Relaxed surfaces of Li2CdGeSe4 (Pmn21)

Miller indices refer to the conventional cell with roughly a = 8.1 Å, b = 7.2 Å, c = 6.7 Å. A slab's termination, or an adsorbate's site, needn't be the most stable one. Unless it was free, the lattice is the bulk crystal's, which may come from another functional.

A (110) slab (4 Cd, 4 Ge, 8 Li and 16 Se atoms), relaxed in r2SCAN+rVV10:
32
Lattice="6.7092 0 0 0 10.8097 0 0 0 24.011" pbc="T T F"
Se 4.069 0.154 7.064
Se 0.789 8.142 7.589
Li 3.231 8.753 7.83
Cd 6.49 10.515 7.877
Se 4.099 3.762 8.367
Li 6.562 3.869 8.504
Ge 3.434 1.611 8.818
Se 1.035 1.707 8.916
Se 4.391 7.479 9.618
Ge 0.048 7.586 9.76
Se 0.887 5.433 10.192
Li 3.443 5.242 10.265
Se 4.234 0.832 10.933
Li 0.077 0.83 11.1
Se 0.737 9.176 11.358
Cd 3.4 9.151 11.401
Cd 0.045 4.708 12.61
Se 4.092 4.683 12.653
Li 3.431 2.219 12.911
Se 0.879 2.217 13.078
Li 0.088 8.617 13.746
Se 4.242 8.426 13.819
Ge 3.402 6.273 14.251
Se 1.037 6.38 14.393
Se 4.39 1.343 15.095
Ge 0.079 1.438 15.193
Li 3.207 9.99 15.507
Se 0.744 10.097 15.644
Cd 3.135 3.344 16.134
Li 6.586 5.106 16.181
Se 4.144 5.717 16.422
Se 0.715 2.895 16.947

A (010) slab (4 Cd, 4 Ge, 8 Li and 16 Se atoms), relaxed in r2SCAN+rVV10:
32
Lattice="6.7092 0 0 0 8.1192 0 0 0 26.3162" pbc="T T F"
Se 0.734 1.897 7.052
Se 0.734 6.222 7.052
Li 3.166 2.026 7.585
Li 3.166 6.093 7.585
Se 4.377 0 8.224
Ge 0.052 0 8.272
Cd 0.118 4.06 8.495
Se 4.124 4.06 8.626
Se 0.752 0 10.533
Cd 3.41 0 10.677
Ge 3.381 4.06 10.862
Se 1.027 4.06 10.975
Li 0.02 1.976 11.883
Li 0.02 6.143 11.883
Se 4.206 2.176 12.021
Se 4.206 5.943 12.021
Se 0.852 1.884 14.295
Se 0.852 6.235 14.295
Li 3.374 2.083 14.433
Li 3.374 6.036 14.433
Se 4.381 0 15.341
Ge 0.027 0 15.454
Cd 0.055 4.06 15.639
Se 4.106 4.06 15.783
Se 0.769 0 17.69
Cd 3.473 0 17.821
Ge 3.406 4.06 18.044
Se 1.022 4.06 18.092
Li 6.52 2.034 18.731
Li 6.52 6.086 18.731
Se 4.088 2.163 19.265
Se 4.088 5.956 19.265

A (101) slab (4 Cd, 4 Ge, 8 Li and 16 Se atoms), relaxed in r2SCAN+rVV10 with the first 10 atoms held:
32
Lattice="7.1365 0 0 0 10.5325 0 0 0 24.7238" pbc="T T F"
Li 5.901 1.546 11.023
Li 1.236 6.812 11.023
Se 1.168 0.931 11.595
Se 5.968 6.197 11.595
Cd 2.509 3.119 12.362
Cd 4.627 8.385 12.362
Se 4.952 2.496 13.116
Se 2.184 7.762 13.116
Li 5.901 4.73 13.655
Li 1.236 9.997 13.655
Se 2.075 1.182 7.716
Se 4.837 6.547 7.722
Li 1.315 3.541 8.376
Cd 4.215 2.134 8.512
Li 5.826 8.513 8.795
Se 1.163 8.397 9.097
Se 6.173 3.381 9.365
Ge 4.85 5.415 9.658
Ge 2.125 10.354 9.726
Se 2.639 4.667 10.217
Se 4.476 10.117 10.227
Se 1.115 4.384 14.289
Se 5.984 9.436 14.308
Ge 4.949 0.951 14.944
Ge 2.351 6.302 14.98
Se 2.647 0.797 15.489
Se 4.411 5.557 15.67
Li 5.87 7.44 15.957
Li 1.228 2.762 16.121
Cd 0.796 9.735 16.56
Se 6.325 1.349 16.857
Se 1.107 7.19 16.868

A (001) slab (4 Cd, 4 Ge, 8 Li and 16 Se atoms), relaxed in r2SCAN+rVV10 with the first 10 atoms held:
32
Lattice="7.1365 0 0 0 8.1192 0 0 0 27.6233" pbc="T T F"
Cd 4.627 0 12.921
Li 1.236 2.066 12.891
Ge 4.804 4.06 12.9
Li 1.236 6.054 12.891
Se 2.565 4.06 13.614
Se 5.968 2.175 13.724
Se 5.968 5.944 13.724
Se 2.184 0 13.899
Li 5.901 1.994 16.246
Li 5.901 6.125 16.246
Se 2.415 0 7.122
Ge 2.335 0 9.314
Li 5.848 1.915 9.579
Li 5.848 6.204 9.579
Cd 2.284 4.06 10.178
Se 4.509 0 10.32
Se 1.072 1.806 10.385
Se 1.072 6.313 10.385
Se 4.877 4.06 10.513
Ge 2.307 0 16.248
Cd 2.559 4.06 16.31
Se 4.573 0 16.898
Se 1.167 1.885 17.097
Se 1.167 6.235 17.097
Se 4.987 4.06 17.282
Cd 5.206 0 19.44
Li 1.112 2.35 19.591
Li 1.112 5.769 19.591
Ge 4.74 4.06 19.662
Se 2.6 4.06 20.525
Se 5.92 2.196 20.601
Se 5.92 5.923 20.601

A (120) slab (8 Cd, 8 Ge, 16 Li and 32 Se atoms), relaxed in r2SCAN+rVV10:
64
Lattice="6.7092 0 0 0 17.7373 0 0 0 28.4796" pbc="T T F"
Se 0.765 16.881 7.104
Se 4.068 2.034 7.466
Li 3.181 17.458 7.549
Cd 6.479 1.319 8.098
Se 0.726 13.429 8.646
Se 4.368 15.713 8.852
Ge 0.041 15.639 8.98
Li 3.165 13.596 9.153
Ge 3.425 2.867 9.587
Se 1.025 2.93 9.683
Se 4.102 5.045 9.835
Li 6.57 5.133 9.969
Se 0.749 9.569 10.348
Li 3.195 9.857 10.793
Cd 0.108 12.088 10.867
Se 4.119 12.161 10.932
Se 0.736 16.693 10.987
Cd 3.41 16.7 11.121
Se 4.212 1.488 11.378
Li 0.049 1.392 11.45
Se 0.903 6.209 11.994
Li 3.441 5.939 12.074
Se 4.401 8.247 12.19
Ge 0.052 8.4 12.267
Ge 3.386 13.077 12.976
Se 1.031 13.162 13.086
Li 0.037 15.446 13.059
Se 4.217 15.273 13.237
Li 3.408 2.351 13.647
Se 0.866 2.216 13.701
Cd 0.065 4.771 14.065
Se 4.119 4.701 14.165
Se 0.765 9.32 14.315
Cd 3.419 9.25 14.414
Li 0.054 11.67 14.832
Se 4.221 11.805 14.778
Se 0.862 16.485 15.243
Se 4.386 0.858 15.394
Li 3.392 16.312 15.42
Ge 0.032 0.944 15.503
Ge 3.407 5.621 16.212
Se 1.046 5.774 16.289
Li 0.086 8.082 16.406
Se 4.258 7.812 16.485
Li 3.403 12.629 17.029
Se 0.857 12.533 17.101
Cd 0.055 15.058 17.359
Se 0.765 1.86 17.547
Se 4.09 15.065 17.492
Cd 3.462 1.933 17.613
Li 6.549 4.164 17.686
Se 4.104 4.452 18.131
Li 3.215 8.888 18.51
Se 0.747 8.975 18.645
Se 4.379 11.09 18.796
Ge 0.071 11.154 18.893
Li 6.52 0.425 19.326
Ge 3.396 16.12 19.5
Se 1.013 16.045 19.628
Se 4.081 0.592 19.833
Cd 3.125 12.702 20.382
Li 6.536 14.3 20.931
Se 0.713 11.987 21.013
Se 4.12 14.878 21.375

A (112) slab (8 Cd, 8 Ge, 16 Li and 32 Se atoms), relaxed in r2SCAN+rVV10 with the first 24 atoms held:
64
Lattice="10.8097 0 0 -1.3868 12.6468 0 0 0 25.5411" pbc="T T F"
Se -0.743 7.724 10.649
Cd 0.27 12.473 10.687
Se 9.947 0.616 11.14
Cd 0.006 5.227 11.265
Se 6.405 6.553 11.253
Li 7.056 11.229 11.43
Li 7.025 4.207 11.867
Se 4.681 11.882 11.875
Se 2.525 5.289 12.173
Ge 3.202 10.078 12.161
Ge 3.171 3.056 12.599
Se 1.018 10.828 12.664
Li -0.651 8.917 12.877
Se 9.203 4.19 13.067
Li 10.128 1.895 13.314
Se 7.981 10.004 13.386
Se 5.355 3.18 13.493
Cd 6.368 7.93 13.531
Se 3.849 8.719 13.984
Cd 6.104 0.683 14.108
Se 1.693 2.009 14.096
Li 2.344 6.685 14.274
Se -0.031 7.339 14.718
Li 0.927 12.31 14.711
Se 8.957 0.743 7.304
Li 9.696 5.223 7.527
Se 7.715 6.59 7.626
Se 3.115 12.063 7.827
Li 9.067 11.593 7.948
Se 3.685 5.44 8.025
Se 0.92 11.27 8.393
Cd 6.015 4.673 8.481
Li 2.469 3.533 8.834
Cd 4.77 10.344 8.911
Se -0.051 3.725 9.066
Ge 9.215 1.895 9.246
Se 7.348 9.935 9.248
Li 0.994 9.004 9.374
Ge 7.858 7.631 9.716
Li 5.377 0.787 9.916
Se 7.062 2.699 9.898
Li 3.991 6.261 10.318
Se 3.247 8.678 10.264
Se 3.26 1.909 10.557
Se 8.614 0.723 14.949
Ge 9.317 5.489 15.043
Se 7.114 6.25 15.51
Ge 7.865 11.132 15.479
Li 5.447 4.324 15.79
Se 3.134 12.275 15.945
Cd 1.675 3.512 16.279
Se 3.306 5.593 16.281
Li 4.157 9.846 16.305
Se -0.799 11.491 16.431
Cd 0.41 9.242 16.493
Li 8.428 2.209 16.927
Se 10.003 4.294 16.943
Se 6.506 10.234 17.123
Li 7.427 8.017 17.157
Ge 4.365 1.459 17.359
Se 6.109 2.818 17.766
Se 2.449 8.853 18.005
Ge 2.099 6.478 18.163
Se 2.364 1.838 18.291

A (212) slab (10 Cd, 10 Ge, 20 Li and 40 Se atoms), relaxed in r2SCAN+rVV10 with the first 38 atoms held:
80
Lattice="10.5325 0 0 -4.2737 15.1811 0 0 0 28.8642" pbc="T T F"
Li 1.546 15.01 11.949
Li -1.528 7.435 11.992
Ge 0.003 11.225 11.977
Cd 7.393 3.474 12.053
Se 6.197 15.142 12.51
Se 4.814 11.194 12.574
Se 1.503 4.036 12.651
Se 3.292 7.614 12.684
Cd 2.127 1.482 12.774
Li 3.738 5.111 12.834
Ge 5.269 8.902 12.819
Li 6.812 12.686 12.791
Se -0.452 9.307 13.258
Se 0.931 12.945 13.306
Se 8.558 5.417 13.48
Se 6.77 1.434 13.594
Li 9.004 0.725 14.423
Ge 0.003 4.515 14.409
Li 1.546 8.301 14.38
Cd 3.119 11.945 14.484
Se 6.197 8.432 14.941
Se 4.814 4.485 15.005
Se 3.292 0.905 15.116
Se -2.77 12.508 15.082
Li 6.812 5.977 15.222
Cd -2.147 9.954 15.205
Ge 5.269 2.192 15.25
Li -0.536 13.583 15.265
Se -0.452 2.598 15.689
Se 0.931 6.235 15.738
Se 4.284 13.889 15.912
Se 2.496 9.905 16.025
Li 1.546 1.591 16.812
Ge 6.262 12.987 16.84
Cd 3.119 5.236 16.915
Li 4.73 9.197 16.855
Se 6.197 1.723 17.373
Se 0.541 12.956 17.436
Se 2.48 4.156 8.617
Se -4.03 14.987 8.592
Cd 0.85 2.245 8.851
Se -0.431 7.178 9.749
Se 8.95 2.7 9.993
Ge 3.974 3.194 10.036
Li -2.128 14.239 9.994
Se 1.312 10.762 10.07
Se 3.105 14.388 10.116
Cd -1.944 9.358 10.179
Ge 9.329 0.343 10.434
Se 3.802 0.993 10.689
Se 5.424 4.756 10.772
Cd 1.617 8.281 10.849
Li 3.312 12.029 10.817
Li -0.312 4.869 11.01
Se -2.05 11.881 10.958
Se 6.553 7.964 11.07
Se 7.809 5.896 17.446
Se -0.972 9.364 17.478
Cd 8.272 3.346 17.603
Ge 0.974 10.74 17.665
Li -0.507 6.939 17.81
Li 2.556 14.436 17.793
Se -3.184 14.623 18.059
Se 5.735 11.115 18.184
Se 4.274 7.159 18.255
Se 2.618 3.156 18.499
Li -2.732 10.004 19.173
Ge 6.283 6.371 19.29
Li 5.062 2.741 19.416
Ge 0.759 4.03 19.54
Cd 3.608 12.187 19.51
Li 9.815 0.098 19.552
Se 1.809 10.265 19.819
Li 2.543 7.87 19.878
Se 9.531 2.678 19.955
Se 0.507 6.194 20.143
Se 3.326 14.589 20.135
Se 7.245 8.015 20.589
Se 6.171 4.516 20.655
Li 8.455 5.763 21.007

A (113) slab (10 Cd, 10 Ge, 20 Li and 40 Se atoms), relaxed in r2SCAN+rVV10 with the first 30 atoms held:
80
Lattice="10.8097 0 0 3.3246 17.4241 0 0 0 24.41" pbc="T T F"
Li 11.737 12.114 10.268
Cd 1.657 3.037 10.452
Se 3.269 5.107 10.648
Se 7.236 13.131 10.746
Ge 7.883 10.858 10.801
Li 8.443 1.688 10.983
Se 9.947 3.742 11.028
Li 4.03 9.597 11.318
Se 3.104 11.901 11.449
Ge 4.589 0.434 11.516
Se 6.067 2.26 11.528
Se 10.067 10.835 11.704
Cd 10.815 8.271 11.904
Li 4.06 16.595 12.033
Se 2.405 1.092 12.134
Se 6.405 9.581 12.108
Li 7.025 7.167 12.332
Cd 11.08 15.515 12.516
Se 9.368 0.16 12.712
Se 2.525 8.184 12.81
Ge 3.171 5.911 12.865
Li 7.056 14.165 13.047
Se 8.56 16.22 13.092
Li 10.128 4.65 13.382
Se 9.203 6.954 13.513
Ge 3.202 12.911 13.58
Se 4.681 14.738 13.592
Se 5.355 5.888 13.768
Cd 6.104 3.324 13.968
Li 10.158 11.649 14.097
Se 9.053 4.62 7.201
Se 4.721 12.149 7.422
Se 4.507 3.11 7.558
Li 10.137 2.507 7.679
Se 11.816 11.096 7.846
Se 2.288 2.293 7.97
Ge 3.191 10.64 8.012
Cd 6.214 1.29 8.361
Li 10.151 9.302 8.375
Ge 12.583 15.626 8.358
Se 7.837 10.203 8.535
Se 8.691 0.686 8.642
Li 5.604 17.371 8.805
Se 3.819 8.568 8.876
Li 2.169 6.646 9.083
Cd 6.453 8.128 9.089
Ge 9.233 5.301 9.349
Se 7.925 16.844 9.383
Se 10.659 7.208 9.484
Li 8.896 14.593 9.655
Se 3.92 15.809 9.67
Li 5.328 4.043 9.831
Cd 4.735 13.349 9.825
Se 11.235 14.517 10.122
Se 7.044 5.889 10.17
Li 2.611 2.449 14.316
Se 1.723 4.736 14.252
Se 11.96 13.664 14.399
Cd 6.76 10.396 14.658
Se 8.526 3.268 14.848
Ge 9.337 1.03 14.938
Li 6.074 0.003 15.217
Li 2.284 9.168 15.225
Se 7.784 12.885 15.181
Se 4.221 11.686 15.41
Ge 5.64 13.662 15.587
Ge 9.396 7.997 15.663
Se 10.742 9.887 15.683
Se 4.562 1.843 15.783
Se 0.628 1.674 15.851
Cd 2.727 0.039 16.027
Li 5.371 7.015 16.015
Li 13.314 15.321 16.055
Cd 1.754 6.493 16.386
Se 7.252 8.624 16.44
Se 11.555 17.054 16.387
Li 10.078 3.934 16.658
Se 3.515 8.104 17.016
Se 5.163 15.24 17.201
Se 10.112 6.378 17.257

A (012) slab (8 Cd, 8 Ge, 16 Li and 32 Se atoms), relaxed in r2SCAN+rVV10 with the first 24 atoms held:
64
Lattice="8.1192 0 0 0 15.7712 0 0 0 26.0289" pbc="T T F"
Li 1.994 1.113 10.99
Li 6.125 1.113 10.99
Se 0 2.623 11.08
Se 4.06 2.4 11.499
Se 2.175 9.292 11.773
Se 5.944 9.292 11.773
Li 2.066 6.761 12.042
Li 6.054 6.761 12.042
Ge 0 13.658 12.517
Cd 4.06 13.507 12.611
Se 1.884 15.062 12.767
Se 6.235 15.062 12.767
Se 4.06 5.866 13.262
Se 0 6.332 13.358
Cd 0 3.705 13.512
Ge 4.06 3.536 13.568
Li 1.994 10.425 14.026
Li 6.125 10.425 14.026
Se 0 11.936 14.116
Se 4.06 11.712 14.535
Se 2.175 2.833 14.809
Se 5.944 2.833 14.809
Li 2.066 0.303 15.078
Li 6.054 0.303 15.078
Se 4.06 2.964 7.257
Se 0 3.495 7.3
Se 0 9.941 8.004
Ge 4.06 0.944 8.185
Cd 0 1.149 8.267
Se 4.06 9.205 8.346
Li 1.755 8.194 8.503
Li 6.364 8.194 8.503
Li 1.907 11.643 8.782
Li 6.212 11.643 8.782
Se 2.195 15.471 8.755
Se 5.924 15.471 8.755
Ge 0 4.399 9.424
Cd 4.06 4.301 9.591
Se 1.877 5.837 9.701
Se 6.242 5.837 9.701
Se 4.06 12.338 10.18
Se 0 12.835 10.322
Ge 4.06 10.016 10.519
Cd 0 10.177 10.601
Ge 0 7.137 15.609
Se 1.987 8.475 15.693
Se 6.133 8.475 15.693
Cd 4.06 6.607 15.828
Se 4.06 15.303 16.188
Se 0 15.707 16.283
Cd 0 13.012 16.549
Ge 4.06 12.98 16.584
Li 1.85 4.178 17.094
Li 6.27 4.178 17.094
Cd 4.06 2.124 17.376
Se 0 5.726 17.398
Li 2.046 10.009 17.551
Li 6.073 10.009 17.551
Se 4.06 4.912 17.763
Se 2.19 12.415 17.952
Se 5.929 12.415 17.952
Ge 0 1.281 18.142
Se 1.877 2.182 18.987
Se 6.242 2.182 18.987

A (211) slab (8 Cd, 8 Ge, 16 Li and 32 Se atoms), relaxed in r2SCAN+rVV10 with the first 32 atoms held:
64
Lattice="9.7951 0 0 -0.604 12.7082 0 0 0 28.1088" pbc="T T F"
Se 2.241 4.714 11.538
Se -0.314 7.65 11.55
Se 4.886 1.482 11.773
Se 6.919 10.708 11.837
Se 0.885 0.647 12.089
Se 7.804 3.932 12.188
Se 3.076 10.246 12.222
Se 5.481 7.187 12.312
Cd 0.458 3.193 12.801
Li 2.604 12.625 12.837
Li 7.803 6.317 12.892
Ge 5.197 9.466 12.869
Ge 6.298 2.534 13.349
Li 3.705 5.693 13.317
Cd 1.213 8.783 13.436
Li 8.3 12.093 13.372
Se 7.44 0.954 14.661
Se 4.886 3.89 14.673
Se -0.314 10.429 14.896
Se 2.323 6.948 14.96
Se 5.481 9.595 15.212
Se 3.208 0.172 15.311
Se 8.276 6.485 15.345
Se 0.885 3.426 15.435
Cd 5.054 12.141 15.924
Li 3.208 2.556 16.015
Ge 0.601 5.706 15.992
Li 7.803 8.865 15.96
Li 8.904 1.933 16.44
Li 3.705 8.333 16.495
Ge 1.099 11.482 16.472
Cd 6.413 5.023 16.559
Cd 0.97 3.427 8.502
Se 2.473 1.464 8.581
Se 5.441 4.274 8.594
Se 9.332 5.434 8.689
Se 8.47 1.285 8.917
Se 2.651 7.539 8.922
Se 0.267 10.849 9.019
Ge 0.715 0.321 9.717
Li 7.556 3.746 9.655
Cd 4.746 6.259 9.897
Li 2.275 9.76 9.918
Li 3.881 3.111 10.054
Ge 1.113 6.352 10.202
Li 8.457 9.512 10.259
Cd 6.935 0.299 10.708
Se 0.538 0.313 17.774
Se 2.074 9.816 17.872
Se 5.162 6.78 18.082
Se 7.559 3.228 18.232
Se 7.531 9.738 18.199
Se 0.801 5.847 18.332
Ge 5.578 2.089 18.538
Se 5.383 12.54 18.617
Se 3.505 2.875 18.652
Cd -0.048 8.403 18.843
Li 3.29 5.435 18.921
Li 7.87 12.02 18.939
Li 8.279 5.407 19.389
Li 3.635 10.823 19.538
Ge 6.328 8.274 19.662
Se 8.16 7.358 20.846
Se 4.704 9.151 20.974

A (301) slab (10 Cd, 10 Ge, 20 Li and 40 Se atoms), relaxed in r2SCAN+rVV10 with the first 28 atoms held:
80
Lattice="7.1365 0 0 0 21.7035 0 0 0 26.5394" pbc="T T F"
Se 5.968 10.797 11.098
Se 1.168 21.649 11.098
Ge 4.804 4.634 11.553
Ge 2.333 15.486 11.553
Se 2.565 3.972 11.82
Se 4.572 14.823 11.82
Li 5.901 8.526 12.21
Li 1.236 19.378 12.21
Se 1.168 7.795 12.623
Se 5.968 18.646 12.623
Cd 2.509 1.504 12.815
Cd 4.627 12.355 12.815
Se 4.952 0.597 13.181
Se 2.184 11.448 13.181
Li 1.236 5.388 13.398
Li 5.901 16.24 13.398
Se 5.968 4.575 13.608
Se 1.168 15.427 13.608
Ge 2.333 9.264 14.062
Ge 4.804 20.115 14.062
Se 4.572 8.601 14.33
Se 2.565 19.453 14.33
Li 5.901 2.304 14.72
Li 1.236 13.156 14.72
Se 1.168 1.573 15.133
Se 5.968 12.424 15.133
Cd 4.627 6.133 15.325
Cd 2.509 16.985 15.325
Se 5.982 9.164 7.464
Se 1.154 20.015 7.464
Li 1.352 8.698 7.566
Li 5.785 19.55 7.566
Se 1.968 2.006 7.878
Se 5.169 12.858 7.878
Se 1.514 6.303 8.266
Se 5.622 17.155 8.266
Li 6.293 6.926 8.562
Li 0.843 17.777 8.562
Cd 4.246 2.248 8.851
Ge 5.066 10.68 8.902
Cd 2.891 13.099 8.851
Ge 2.071 21.532 8.902
Se 2.688 10.267 9.148
Se 4.448 21.119 9.148
Li 1.362 4.114 9.419
Li 5.775 14.966 9.419
Se 6.129 3.156 10.239
Se 1.007 14.008 10.239
Cd 2.421 7.585 10.276
Cd 4.716 18.436 10.276
Se 4.947 6.796 10.653
Se 2.189 17.648 10.653
Li 5.92 0.583 10.912
Li 1.217 11.435 10.912
Se 2.155 5.287 15.731
Se 4.982 16.139 15.731
Li 6 10.054 15.983
Li 1.136 20.906 15.983
Se 1.273 9.198 16.178
Se 5.864 20.049 16.178
Ge 2.181 3.094 16.687
Ge 4.956 13.945 16.687
Se 4.512 2.509 16.866
Se 2.624 13.361 16.866
Cd 4.187 0.005 17.304
Cd 2.95 10.857 17.304
Li 1.371 6.926 17.458
Li 5.765 17.778 17.458
Se 5.996 6.309 17.646
Se 1.14 17.161 17.646
Li 6.017 3.832 18.414
Se 5.152 10.035 18.416
Li 1.12 14.684 18.414
Se 1.984 20.887 18.416
Ge 4.487 7.827 18.563
Ge 2.65 18.679 18.563
Se 1.159 2.877 18.698
Se 5.977 13.729 18.698
Se 2.678 7.181 19.626
Se 4.459 18.033 19.626

A (111) slab (6 Cd, 6 Ge, 12 Li and 24 Se atoms), relaxed in r2SCAN+rVV10 with the first 21 atoms held:
48
Lattice="9.7951 0 0 4.5955 9.4771 0 0 0 28.3524" pbc="T T F"
Li 7.803 5.12 11.677
Se 7.804 2.637 11.798
Se 4.886 0.186 12.214
Li 3.705 4.671 12.284
Cd 10.254 2.141 12.621
Se 5.481 8.979 12.787
Ge 6.298 1.699 13.355
Se 12.118 6.397 13.422
Li 7.803 8.537 13.734
Se 8.276 6.087 13.937
Se 4.886 3.415 14.158
Li 13.5 8.21 14.415
Ge 10.396 5.564 14.805
Se 10.68 3.229 15.031
Se 7.44 0.639 15.115
Cd 6.413 5.107 15.566
Li 3.208 2.599 15.865
Se 3.208 0.115 15.985
Se 4.886 7.142 16.402
Li 8.904 2.15 16.472
Cd 10.254 9.097 16.808
Se 8.885 2.908 8.07
Cd 10.155 0.815 8.624
Se 6.79 8.671 9.118
Ge 10.324 4.244 9.363
Se 12.885 8.379 9.63
Se 9.325 6.245 9.819
Li 7.342 1.259 9.875
Ge 5.18 7.803 10.693
Se 2.088 3.192 10.75
Se 5.472 5.556 10.798
Li 2.764 0.711 11.011
Cd 10.979 7.593 11.438
Se 10.689 6.458 16.961
Se 7.637 3.945 17.516
Ge 6.231 8.696 17.55
Li 3.181 6.059 18.046
Se 3.709 3.592 18.137
Se 10.273 1.074 18.325
Li 8.749 5.876 18.604
Ge 5.865 3.138 18.915
Li 3.167 1.275 19.141
Se 5.945 0.776 19.189
Se 7.419 7.861 19.394
Li 8.368 0.108 19.695
Se 12.81 7.21 20.209
Cd 5.349 6.341 20.311
Se 6.374 4.063 20.989

A (111) slab (6 Cd, 6 Ge, 12 Li and 24 Se atoms), relaxed in r2SCAN+rVV10 with the first 21 atoms held:
48
Lattice="9.7951 0 0 4.5955 9.4771 0 0 0 28.3524" pbc="T T F"
Li 7.803 5.12 11.677
Se 7.804 2.637 11.798
Se 4.886 0.186 12.214
Li 3.705 4.671 12.284
Cd 10.254 2.141 12.621
Se 5.481 8.979 12.787
Ge 6.298 1.699 13.355
Se 12.118 6.397 13.422
Li 7.803 8.537 13.734
Se 8.276 6.087 13.937
Se 4.886 3.415 14.158
Li 13.5 8.21 14.415
Ge 10.396 5.564 14.805
Se 10.68 3.229 15.031
Se 7.44 0.639 15.115
Cd 6.413 5.107 15.566
Li 3.208 2.599 15.865
Se 3.208 0.115 15.985
Se 4.886 7.142 16.402
Li 8.904 2.15 16.472
Cd 10.254 9.097 16.808
Se 8.911 2.915 8.072
Cd 0.416 0.841 8.607
Se 6.808 8.666 9.12
Ge 10.382 4.272 9.33
Se 12.897 8.401 9.631
Li 7.413 1.314 9.818
Se 9.33 6.244 9.839
Ge 5.184 7.813 10.688
Se 2.098 3.189 10.772
Se 5.473 5.566 10.806
Li 2.784 0.729 10.994
Cd 10.995 7.605 11.423
Se 10.688 6.459 16.965
Se 7.628 3.939 17.529
Ge 6.23 8.697 17.545
Li 3.178 6.063 18.044
Se 3.695 3.591 18.149
Se 10.271 1.07 18.334
Li 8.751 5.884 18.579
Ge 5.852 3.129 18.914
Li 3.147 1.274 19.143
Se 5.931 0.769 19.197
Se 7.42 7.857 19.392
Li 8.36 0.112 19.693
Se 12.82 7.211 20.219
Cd 5.362 6.345 20.304
Se 6.349 4.055 20.998
